Relaxed structures: I41/amd Sn(100) on P6/mmm YGa2(10-11)

5 cells of Sn(100) on 4 of YGa2(10-11), with [010] along [11-2-3]; the film is strained by +0.3% and −2.3% in the plane and +0.5% along its normal. The learned potential PET-MAD placed the film on the substrate, for up to three pairs of terminations. DFT then relaxed up to 6 Å on each side of the interface, with the rest of the substrate held and the rest of the film rigid, and the same atoms of each slab alone.

The strained slab of I41/amd Sn(100) alone (Sn40), relaxed in r2SCAN+rVV10:
40
Lattice="-2.0819 5.4681 0 -14.5733 -5.4681 0 0 0 21.6" pbc="T T F"
Sn -12.714 -2.243 6.588
Sn -9.8 -1.149 6.588
Sn -6.885 -0.056 6.588
Sn -13.607 0.548 6.591
Sn -3.97 1.038 6.588
Sn -10.692 1.642 6.591
Sn -1.056 2.132 6.588
Sn -7.777 2.735 6.591
Sn -4.863 3.829 6.591
Sn -1.948 4.923 6.591
Sn -14.275 -2.828 9.283
Sn -11.361 -1.735 9.283
Sn -8.446 -0.641 9.283
Sn -15.03 0.014 9.277
Sn -5.531 0.453 9.283
Sn -12.115 1.108 9.277
Sn -2.616 1.546 9.283
Sn -9.2 2.202 9.277
Sn -6.286 3.295 9.277
Sn -3.371 4.389 9.277
Sn -15.342 -3.225 12.242
Sn -12.427 -2.131 12.242
Sn -9.513 -1.038 12.242
Sn -6.598 0.056 12.242
Sn -13.938 0.424 12.244
Sn -3.683 1.15 12.242
Sn -11.023 1.517 12.244
Sn -8.108 2.611 12.244
Sn -5.194 3.704 12.244
Sn -2.279 4.798 12.244
Sn -14.35 -2.853 15.072
Sn -11.435 -1.76 15.072
Sn -8.52 -0.666 15.072
Sn -14.997 0.029 15.054
Sn -5.606 0.427 15.072
Sn -12.082 1.122 15.054
Sn -2.691 1.521 15.072
Sn -9.168 2.216 15.054
Sn -6.253 3.31 15.054
Sn -3.338 4.403 15.054
